Relaxed structures from a DFT study of Co on S's site in free-standing monolayer 2H-MoS2

They can include metastable forms and reference structures, such as a clean host or a free molecule. Learned potentials proposed many of the starting structures, and made any amorphous part.

A slab (CoMo36S71, net moment 1 μB), relaxed in rev-vdW-DF2:
108
Lattice="19.0201 0 0 -9.5101 16.4719 0 0 0 19" pbc="T T F"
S 0 1.833 7.858
S 3.196 1.831 7.885
S 15.825 1.831 7.885
S -1.596 4.59 7.893
S 1.596 4.591 7.893
S -7.916 15.542 7.897
S -4.74 15.549 7.943
S 4.74 15.548 7.942
S 7.917 15.541 7.896
S 6.349 1.833 7.956
S 9.51 1.832 7.969
S 12.672 1.833 7.955
S 4.762 4.581 7.953
S 7.928 4.579 7.971
S 11.092 4.579 7.971
S 14.258 4.581 7.952
S -3.175 7.325 7.959
S 0 7.329 7.951
S 3.176 7.325 7.96
S 6.343 7.325 7.973
S 9.51 7.324 7.978
S 12.677 7.325 7.973
S -4.758 10.066 7.974
S -1.586 10.067 7.968
S 1.587 10.067 7.968
S 4.758 10.066 7.974
S 7.926 10.067 7.976
S 11.094 10.068 7.976
S -6.341 12.807 7.962
S -3.168 12.807 7.967
S 0 12.809 7.969
S 3.169 12.806 7.967
S 6.342 12.807 7.962
S 9.51 12.81 7.959
S -1.58 15.554 7.964
S 1.58 15.554 7.964
Mo 0 0.028 9.423
Mo 1.588 2.733 9.417
Mo 17.432 2.732 9.418
Mo 3.161 0.011 9.476
Mo 6.339 0.002 9.522
Mo 9.51 0 9.535
Mo 12.682 0.002 9.522
Mo 15.859 0.011 9.476
Mo 4.746 2.743 9.508
Mo 7.922 2.746 9.535
Mo 11.098 2.746 9.535
Mo 14.275 2.743 9.507
Mo -3.163 5.48 9.509
Mo 0 5.465 9.481
Mo 3.163 5.48 9.51
Mo 6.338 5.49 9.535
Mo 9.51 5.492 9.543
Mo 12.682 5.49 9.534
Mo -4.753 8.233 9.539
Mo -1.586 8.229 9.527
Mo 1.586 8.229 9.527
Mo 4.753 8.233 9.539
Mo 7.925 8.239 9.545
Mo 11.096 8.239 9.545
Mo -6.342 10.987 9.541
Mo -3.17 10.98 9.538
Mo 0 10.978 9.537
Mo 3.17 10.98 9.539
Mo 6.342 10.987 9.541
Mo 9.51 10.989 9.54
Mo -7.929 13.744 9.514
Mo -4.758 13.729 9.525
Mo -1.586 13.726 9.535
Mo 1.586 13.726 9.535
Mo 4.759 13.729 9.525
Mo 7.929 13.744 9.514
S 3.101 1.827 11.044
S 15.919 1.826 11.043
S -1.551 4.503 11.042
S 1.55 4.503 11.042
S -7.955 15.635 11.043
S 7.955 15.635 11.043
Co -0.001 1.808 11.142
S 6.321 1.831 11.09
S 9.51 1.83 11.103
S 12.7 1.831 11.09
S 4.74 4.565 11.085
S 7.92 4.573 11.106
S 11.1 4.573 11.106
S 14.28 4.565 11.084
S -3.16 7.299 11.094
S 0 7.285 11.075
S 3.16 7.3 11.094
S 6.336 7.317 11.108
S 9.51 7.322 11.113
S 12.685 7.317 11.108
S -4.755 10.066 11.107
S -1.584 10.056 11.102
S 1.584 10.056 11.102
S 4.755 10.066 11.107
S 7.926 10.074 11.111
S 11.095 10.074 11.111
S -6.35 12.833 11.095
S -3.176 12.816 11.101
S 0 12.811 11.102
S 3.176 12.817 11.101
S 6.351 12.833 11.095
S 9.51 12.837 11.092
S -4.777 15.573 11.073
S -1.592 15.56 11.099
S 1.592 15.56 11.098
S 4.777 15.573 11.072

A slab (CoMo36S71, charge -1, net moment 2 μB), relaxed in rev-vdW-DF2:
108
Lattice="19.0201 0 0 -9.5101 16.4719 0 0 0 19" pbc="T T F"
S 0 1.84 7.881
S 3.227 1.814 7.876
S 15.793 1.814 7.877
S -1.592 4.598 7.908
S 1.592 4.599 7.907
S -4.733 15.54 7.945
S 4.732 15.54 7.944
S -7.921 15.555 7.922
S 7.92 15.555 7.921
S 6.362 1.825 7.951
S 9.51 1.826 7.967
S 12.658 1.825 7.952
S 4.766 4.584 7.954
S 7.93 4.58 7.973
S 11.09 4.58 7.973
S 14.255 4.583 7.955
S -3.176 7.327 7.971
S 0 7.323 7.967
S 3.176 7.327 7.97
S 6.344 7.332 7.982
S 9.51 7.332 7.988
S 12.676 7.332 7.983
S -4.759 10.07 7.988
S -1.586 10.062 7.981
S 1.585 10.062 7.981
S 4.758 10.07 7.987
S 7.928 10.078 7.992
S 11.093 10.078 7.992
S -6.343 12.814 7.977
S -3.166 12.801 7.976
S 0 12.8 7.977
S 3.166 12.801 7.975
S 6.343 12.814 7.976
S 9.51 12.823 7.981
S -1.577 15.544 7.964
S 1.576 15.544 7.964
Mo 1.643 2.718 9.408
Mo 17.378 2.716 9.41
Mo -0.002 0.049 9.467
Mo 3.185 0.011 9.486
Mo 15.835 0.01 9.486
Mo 4.764 2.734 9.501
Mo 7.928 2.742 9.533
Mo 11.092 2.742 9.534
Mo 14.256 2.734 9.501
Mo 0 5.465 9.5
Mo 3.167 5.481 9.514
Mo 6.342 5.491 9.536
Mo 9.51 5.493 9.546
Mo 12.679 5.491 9.537
Mo 15.853 5.481 9.515
Mo -1.584 8.227 9.541
Mo 1.585 8.227 9.541
Mo 4.754 8.235 9.55
Mo 0 10.974 9.549
Mo -4.75 13.728 9.535
Mo -1.583 13.721 9.541
Mo 1.583 13.721 9.541
Mo 4.75 13.728 9.534
Mo -7.925 13.754 9.533
Mo 7.925 13.754 9.533
Mo -3.162 16.468 9.522
Mo 0 16.466 9.534
Mo 3.162 16.468 9.522
Mo -4.753 8.235 9.55
Mo 7.925 8.244 9.556
Mo 11.095 8.244 9.556
Mo -6.341 10.992 9.555
Mo -3.168 10.979 9.551
Mo 3.168 10.979 9.55
Mo 6.341 10.992 9.555
Mo 9.51 10.999 9.557
S -1.565 4.485 11.045
S 1.566 4.485 11.044
S 3.132 1.823 11.055
S 6.331 1.826 11.089
S 9.51 1.826 11.102
S 12.689 1.826 11.09
S 15.888 1.822 11.056
Co 0 1.879 11.111
S 4.746 4.558 11.081
S 7.921 4.571 11.106
S 11.099 4.57 11.106
S 14.274 4.557 11.082
S -3.162 7.296 11.105
S 0 7.282 11.09
S 3.162 7.296 11.104
S 6.337 7.315 11.114
S 9.51 7.322 11.12
S 12.684 7.315 11.115
S -4.754 10.067 11.119
S -1.584 10.053 11.115
S 1.584 10.053 11.115
S 4.754 10.067 11.119
S 7.925 10.079 11.123
S 11.095 10.079 11.124
S -6.345 12.84 11.109
S -3.171 12.815 11.111
S 0 12.808 11.112
S 3.171 12.815 11.11
S 6.345 12.84 11.108
S 9.51 12.851 11.108
S -7.942 15.648 11.064
S -4.762 15.57 11.081
S -1.587 15.557 11.101
S 1.587 15.557 11.101
S 4.761 15.57 11.081
S 7.94 15.647 11.065

A slab (CoMo36S71, charge -2, net moment 3 μB), relaxed in rev-vdW-DF2:
108
Lattice="19.0201 0 0 -9.5101 16.4719 0 0 0 19" pbc="T T F"
S 0 1.835 7.885
S 3.217 1.81 7.886
S 15.805 1.811 7.886
S -1.588 4.613 7.899
S 1.589 4.613 7.899
S -7.895 15.541 7.904
S -4.726 15.54 7.939
S 4.727 15.54 7.939
S 7.896 15.541 7.904
S 6.356 1.826 7.955
S 9.511 1.827 7.971
S 12.665 1.826 7.955
S 4.761 4.581 7.957
S 7.928 4.577 7.976
S 11.093 4.577 7.976
S 14.261 4.581 7.957
S -3.172 7.333 7.963
S 0 7.339 7.953
S 3.173 7.333 7.963
S 6.341 7.327 7.98
S 9.511 7.326 7.985
S 12.68 7.327 7.98
S -4.754 10.068 7.979
S -1.584 10.07 7.973
S 1.585 10.07 7.973
S 4.755 10.068 7.979
S 7.925 10.07 7.983
S 11.096 10.07 7.983
S -6.334 12.807 7.965
S -3.161 12.803 7.969
S 0 12.806 7.972
S 3.162 12.803 7.969
S 6.335 12.807 7.965
S 9.511 12.815 7.966
S -1.575 15.548 7.964
S 1.576 15.548 7.964
Mo 1.631 2.749 9.412
Mo 17.39 2.749 9.412
Mo -9.51 16.468 9.429
Mo 4.756 2.733 9.504
Mo 7.925 2.741 9.536
Mo 11.096 2.741 9.536
Mo 14.265 2.733 9.504
Mo -3.159 5.492 9.51
Mo 0 5.487 9.493
Mo 3.16 5.492 9.509
Mo 6.337 5.489 9.535
Mo 9.511 5.49 9.546
Mo 12.684 5.489 9.535
Mo -4.75 8.237 9.544
Mo -1.582 8.238 9.532
Mo 1.583 8.238 9.532
Mo 4.751 8.237 9.544
Mo -6.337 10.988 9.545
Mo -3.166 10.981 9.543
Mo 0 10.981 9.542
Mo 3.166 10.981 9.543
Mo 6.338 10.988 9.545
Mo 9.511 10.993 9.542
Mo -7.916 13.745 9.514
Mo -4.745 13.727 9.527
Mo -1.581 13.723 9.537
Mo 1.582 13.723 9.537
Mo 4.746 13.727 9.527
Mo 7.917 13.745 9.514
Mo -6.32 16.469 9.484
Mo -3.162 16.464 9.522
Mo 0 16.466 9.536
Mo 3.163 16.464 9.522
Mo 6.321 16.469 9.484
Mo 7.924 8.24 9.55
Mo 11.097 8.24 9.55
S 3.114 1.822 11.049
S 15.907 1.822 11.049
S -1.553 4.505 11.049
S 1.554 4.505 11.048
S -7.947 15.635 11.049
S 7.948 15.635 11.049
Co 0.001 1.835 11.082
S 6.325 1.823 11.09
S 9.511 1.826 11.103
S 12.696 1.823 11.09
S 4.734 4.56 11.077
S 7.918 4.57 11.105
S 11.103 4.57 11.105
S 14.287 4.56 11.078
S -3.156 7.305 11.099
S 0.001 7.298 11.084
S 3.157 7.305 11.098
S 6.334 7.315 11.109
S 9.511 7.321 11.115
S 12.687 7.315 11.109
S -4.752 10.069 11.111
S -1.582 10.06 11.108
S 1.583 10.06 11.108
S 4.752 10.069 11.111
S 7.926 10.079 11.112
S 11.095 10.079 11.112
S -6.342 12.836 11.098
S -3.17 12.815 11.105
S 0 12.81 11.108
S 3.171 12.815 11.105
S 6.343 12.836 11.098
S 9.511 12.849 11.086
S -4.76 15.565 11.078
S -1.587 15.556 11.101
S 1.588 15.556 11.101
S 4.761 15.565 11.078
